Relaxed structures: Pmmn RuB2(001) on Pmn21 Cu3AsS4(010)

7 cells of RuB2(001) on 2 of Cu3AsS4(010), with [310] along [101]; the film is strained by −1.1% and −2.6% in the plane and +0.9% along its normal. The learned potential PET-MAD placed the film on the substrate, for up to three pairs of terminations. DFT then relaxed up to 6 Å on each side of the interface, with the rest of the substrate held and the rest of the film rigid, and the same atoms of each slab alone.

The interface (16 As, 84 B, 48 Cu, 42 Ru and 64 S atoms), relaxed in r2SCAN+rVV10:
254
Lattice="6.1074 7.3351 0 -6.1074 7.3351 0 0 0 50.4" pbc="T T F"
S 0.669 1.859 7.066
S 0.67 5.47 7.068
S 0.669 9.194 7.066
S 0.67 12.805 7.068
Cu -3.381 5.554 7.784
Cu 2.726 5.554 7.784
Cu -3.382 9.107 7.784
Cu 2.725 9.107 7.784
S -2.282 3.664 8.043
S -2.282 10.999 8.043
As -0.029 3.664 8.149
As -0.029 10.999 8.149
Cu -6.029 7.332 8.276
Cu 0.078 7.332 8.276
S -2.226 7.331 8.383
S 3.882 7.331 8.383
Cu 3.032 3.666 10.218
Cu 3.032 11.001 10.218
S 0.753 3.672 10.27
S 0.753 11.007 10.27
S -5.309 7.334 10.447
S 0.798 7.334 10.447
As -3.065 7.333 10.462
As 3.042 7.333 10.462
Cu -0.043 1.872 11.387
Cu -0.045 5.469 11.392
Cu -0.043 9.207 11.387
Cu -0.045 12.804 11.392
S -2.304 5.471 11.454
S 3.804 5.471 11.454
S -2.3 9.195 11.454
S 3.807 9.195 11.454
S 0.753 1.839 13.519
S 0.753 5.497 13.519
S 0.753 9.174 13.519
S 0.753 12.832 13.519
Cu -3.098 5.515 13.578
Cu 3.01 5.515 13.578
Cu -3.098 9.156 13.578
Cu 3.01 9.156 13.578
S -2.236 3.668 14.562
As 0.002 3.668 14.589
S -2.236 11.003 14.562
As 0.002 11.003 14.589
S -2.275 7.335 14.67
Cu -0.006 7.335 14.664
S 3.832 7.335 14.67
Cu 6.101 7.335 14.664
S 0.779 3.668 16.679
Cu 3.048 3.667 16.685
S 0.779 11.003 16.679
Cu 3.048 11.003 16.685
S -5.29 7.335 16.787
As -3.052 7.335 16.76
S 0.817 7.335 16.787
As 3.055 7.335 16.76
Cu -0.044 1.847 17.771
S -2.3 5.506 17.83
Cu -0.044 5.488 17.771
S 3.807 5.506 17.83
S -2.3 9.164 17.83
Cu -0.044 9.182 17.771
S 3.807 9.164 17.83
Cu -0.044 12.823 17.771
S 0.753 1.839 19.902
S 0.753 5.497 19.902
S 0.753 9.174 19.902
S 0.753 12.832 19.902
Cu -3.098 5.515 19.961
Cu 3.01 5.515 19.961
Cu -3.098 9.156 19.961
Cu 3.01 9.156 19.961
S -2.236 3.668 20.945
S -2.236 11.003 20.945
As 0.002 3.668 20.972
Cu -0.006 7.335 21.046
Cu 6.101 7.335 21.046
As 0.002 11.003 20.972
S -2.275 7.335 21.053
S 3.832 7.335 21.053
S 0.779 3.668 23.062
Cu 3.048 3.667 23.068
As -3.052 7.335 23.143
As 3.055 7.335 23.143
S 0.779 11.003 23.062
Cu 3.048 11.003 23.068
S -5.29 7.335 23.17
S 0.817 7.335 23.17
Cu -0.044 1.847 24.154
S -2.3 5.506 24.213
Cu -0.044 5.488 24.154
S 3.807 5.506 24.213
S -2.3 9.164 24.213
Cu -0.044 9.182 24.154
S 3.807 9.164 24.213
Cu -0.044 12.823 24.154
S 0.717 1.906 26.307
S 0.757 5.426 26.255
Cu -3.15 5.527 26.314
Cu -3.147 9.311 26.327
S 0.736 9.255 26.294
S 0.711 12.8 26.278
Cu 3.018 5.497 26.364
Cu 2.993 9.223 26.357
S -2.255 7.417 27.187
S -2.203 3.731 27.288
Cu 0.007 7.339 27.309
S 3.896 7.365 27.334
Cu -6.038 7.35 27.427
S -2.222 11.025 27.422
As 0.099 3.693 27.588
As 0.092 11.04 27.591
Cu 3.202 10.447 29.247
As -2.703 6.81 29.255
S 1.021 6.937 29.336
As 3.333 7.057 29.456
S -4.968 7.164 29.516
Cu -2.613 10.711 29.678
Cu 0.064 8.735 30.102
Cu 0.966 12.425 30.343
S -2.063 8.682 30.443
S 4.521 8.964 30.366
S 1.51 3.961 30.556
S 1.482 10.303 30.587
S -1.349 12.344 30.593
Cu 0.276 0.822 31.45
Cu 0.931 6.094 31.47
S -1.88 5.201 31.761
Ru 3.126 4.551 32.513
Ru 3.978 9.829 32.548
Ru 0.544 3.524 32.585
Ru -3.861 6.631 32.623
Ru -1.287 7.722 32.575
Ru 1.392 8.841 32.551
Ru -0.441 12.911 32.603
B -0.266 1.697 33.344
B 3.23 7.975 33.315
B -0.505 9.567 33.33
B -1.321 4.228 33.437
B 1.3 5.372 33.391
B 3.853 6.433 33.355
B 0.621 7.008 33.359
B -5.696 7.41 33.387
B -3.119 8.529 33.358
B -3.743 10.058 33.379
B 2.119 10.636 33.397
B -1.148 11.084 33.389
B 1.437 12.152 33.403
B -2.058 5.979 33.497
B 0.847 2.702 34.515
B -2.51 3.294 34.521
B 0.168 4.35 34.512
B 2.79 5.394 34.487
B -3.566 5.836 34.541
B -0.856 6.919 34.517
B -4.222 7.512 34.512
B 1.732 7.96 34.484
B -1.596 8.549 34.492
B 4.314 8.991 34.471
B 1.014 9.593 34.489
B -2.64 11.089 34.502
B -0.041 12.135 34.531
B -0.739 13.778 34.519
Ru 0.041 0.917 35.382
Ru -1.672 5.1 35.38
Ru 0.94 6.15 35.38
Ru 3.54 7.201 35.389
Ru -3.435 9.288 35.407
Ru -0.819 10.323 35.41
Ru 1.801 11.387 35.433
Ru 0.496 3.531 36.597
Ru 3.118 4.577 36.592
Ru -3.867 6.675 36.596
Ru -1.244 7.718 36.592
Ru 1.37 8.764 36.592
Ru 3.979 9.818 36.593
Ru -0.377 12.96 36.605
B -0.287 1.734 37.459
B -1.34 4.276 37.461
B 1.277 5.324 37.461
B -2.032 5.926 37.459
B 3.895 6.372 37.461
B 0.586 6.973 37.459
B -5.702 7.42 37.461
B 3.203 8.021 37.459
B -3.085 8.468 37.461
B -0.468 9.516 37.461
B -3.777 10.117 37.459
B 2.15 10.563 37.461
B -1.159 11.165 37.459
B 1.458 12.213 37.459
B 0.842 2.703 38.575
B -2.469 3.306 38.577
B 0.148 4.354 38.577
B 2.766 5.402 38.577
B -3.521 5.846 38.575
B -0.903 6.894 38.575
B -4.214 7.498 38.577
B 1.714 7.942 38.575
B -1.597 8.545 38.577
B 4.332 8.99 38.575
B 1.021 9.593 38.577
B -2.648 11.086 38.575
B -0.031 12.134 38.575
B -0.724 13.785 38.577
Ru 0.058 0.909 39.442
Ru -1.688 5.1 39.442
Ru 0.93 6.148 39.442
Ru 3.547 7.196 39.442
Ru -3.432 9.292 39.442
Ru -0.815 10.34 39.442
Ru 1.802 11.388 39.442
Ru 0.497 3.528 40.623
Ru 3.114 4.576 40.623
Ru -3.866 6.672 40.623
Ru -1.248 7.72 40.623
Ru 1.369 8.768 40.623
Ru 3.987 9.815 40.623
Ru -0.376 12.959 40.623
B -0.295 1.748 41.518
B 2.322 2.796 41.518
B -1.329 4.26 41.519
B 1.288 5.308 41.519
B -2.04 5.939 41.518
B 3.905 6.356 41.519
B 0.577 6.987 41.518
B -5.692 7.404 41.519
B 3.195 8.035 41.518
B -3.074 8.452 41.519
B -0.457 9.5 41.519
B 2.16 10.548 41.519
B -1.168 11.179 41.518
B 1.45 12.227 41.518
B 0.822 2.76 42.676
B -2.448 3.245 42.674
B 0.17 4.293 42.674
B 2.787 5.341 42.674
B -3.54 5.904 42.676
B -0.923 6.952 42.676
B -4.193 7.437 42.674
B 1.695 8 42.676
B -1.575 8.485 42.674
B 4.312 9.047 42.676
B 1.042 9.533 42.674
B -2.667 11.143 42.676
B -0.05 12.191 42.676
B -0.703 13.724 42.674
Ru 0.06 0.907 43.37
Ru -1.685 5.098 43.37
Ru 0.933 6.146 43.37
Ru 3.55 7.194 43.37
Ru -3.43 9.29 43.37
Ru -0.812 10.338 43.37
Ru 1.805 11.386 43.37

The strained slab of Pmmn RuB2(001) alone (84 B and 42 Ru atoms), relaxed in r2SCAN+rVV10:
126
Lattice="6.1074 7.3351 0 -6.1074 7.3351 0 0 0 24" pbc="T T F"
Ru 0.499 3.522 6.624
Ru 3.117 4.57 6.624
Ru -3.863 6.666 6.624
Ru -1.246 7.713 6.624
Ru 1.372 8.761 6.624
Ru 3.989 9.809 6.624
Ru -0.373 12.953 6.624
B -0.268 1.683 7.337
B -1.351 4.313 7.337
B 1.267 5.361 7.337
B -2.013 5.874 7.337
B 3.884 6.408 7.337
B 0.604 6.922 7.337
B -5.713 7.456 7.337
B 3.222 7.97 7.337
B -3.095 8.504 7.337
B -0.478 9.552 7.337
B -3.758 10.066 7.337
B 2.139 10.6 7.337
B -1.141 11.114 7.337
B 1.477 12.162 7.337
B 0.853 2.688 8.495
B -2.472 3.307 8.495
B 0.145 4.355 8.495
B 2.763 5.403 8.495
B -3.509 5.832 8.495
B -0.892 6.88 8.495
B -4.217 7.499 8.495
B 1.726 7.928 8.495
B -1.6 8.547 8.495
B 4.343 8.976 8.495
B 1.018 9.594 8.495
B -2.637 11.071 8.495
B -0.019 12.119 8.495
B -0.727 13.786 8.495
Ru 0.063 0.902 9.377
Ru -1.682 5.094 9.377
Ru 0.936 6.142 9.377
Ru 3.553 7.189 9.377
Ru -3.427 9.285 9.377
Ru -0.809 10.333 9.377
Ru 1.808 11.381 9.377
Ru 0.499 3.522 10.574
Ru 3.116 4.57 10.574
Ru -3.863 6.666 10.574
Ru -1.246 7.713 10.574
Ru 1.371 8.761 10.574
Ru 3.989 9.809 10.574
Ru -0.374 12.953 10.574
B -0.283 1.727 11.441
B -1.336 4.269 11.443
B 1.281 5.317 11.443
B -2.028 5.918 11.441
B 3.899 6.365 11.443
B 0.59 6.966 11.441
B -5.699 7.413 11.443
B 3.207 8.014 11.441
B -3.081 8.46 11.443
B -0.464 9.508 11.443
B -3.773 10.11 11.441
B 2.154 10.556 11.443
B -1.155 11.158 11.441
B 1.462 12.205 11.441
B 0.846 2.696 12.557
B -2.465 3.299 12.559
B 0.152 4.347 12.559
B 2.77 5.394 12.559
B -3.517 5.839 12.557
B -0.899 6.887 12.557
B -4.21 7.49 12.559
B 1.718 7.935 12.557
B -1.593 8.538 12.559
B 4.335 8.983 12.557
B 1.025 9.586 12.559
B -2.644 11.079 12.557
B -0.027 12.126 12.557
B -0.72 13.777 12.559
Ru 0.061 0.902 13.424
Ru -1.684 5.093 13.424
Ru 0.934 6.141 13.424
Ru 3.551 7.189 13.424
Ru -3.429 9.285 13.424
Ru -0.811 10.333 13.424
Ru 1.806 11.38 13.424
Ru 0.501 3.521 14.605
Ru 3.118 4.569 14.605
Ru -3.862 6.665 14.605
Ru -1.244 7.712 14.605
Ru 1.373 8.76 14.605
Ru 3.991 9.808 14.605
Ru -0.372 12.952 14.605
B -0.291 1.741 15.5
B -1.326 4.253 15.501
B 1.292 5.301 15.501
B -2.036 5.932 15.5
B 3.909 6.349 15.501
B 0.581 6.98 15.5
B -5.688 7.397 15.501
B 3.199 8.028 15.5
B -3.07 8.444 15.501
B -0.453 9.492 15.501
B -3.781 10.124 15.5
B 2.164 10.54 15.501
B -1.164 11.172 15.5
B 1.454 12.219 15.5
B 0.826 2.753 16.658
B -2.444 3.238 16.656
B 0.174 4.286 16.656
B 2.791 5.334 16.656
B -3.536 5.897 16.658
B -0.919 6.944 16.658
B -4.189 7.43 16.656
B 1.699 7.992 16.658
B -1.571 8.477 16.656
B 4.316 9.04 16.658
B 1.046 9.525 16.656
B -2.664 11.136 16.658
B -0.046 12.184 16.658
B -0.699 13.717 16.656
Ru 0.064 0.9 17.352
Ru -1.681 5.091 17.352
Ru 0.937 6.139 17.352
Ru 3.554 7.187 17.352
Ru -3.426 9.283 17.352
Ru -0.808 10.33 17.352
Ru 1.809 11.378 17.352
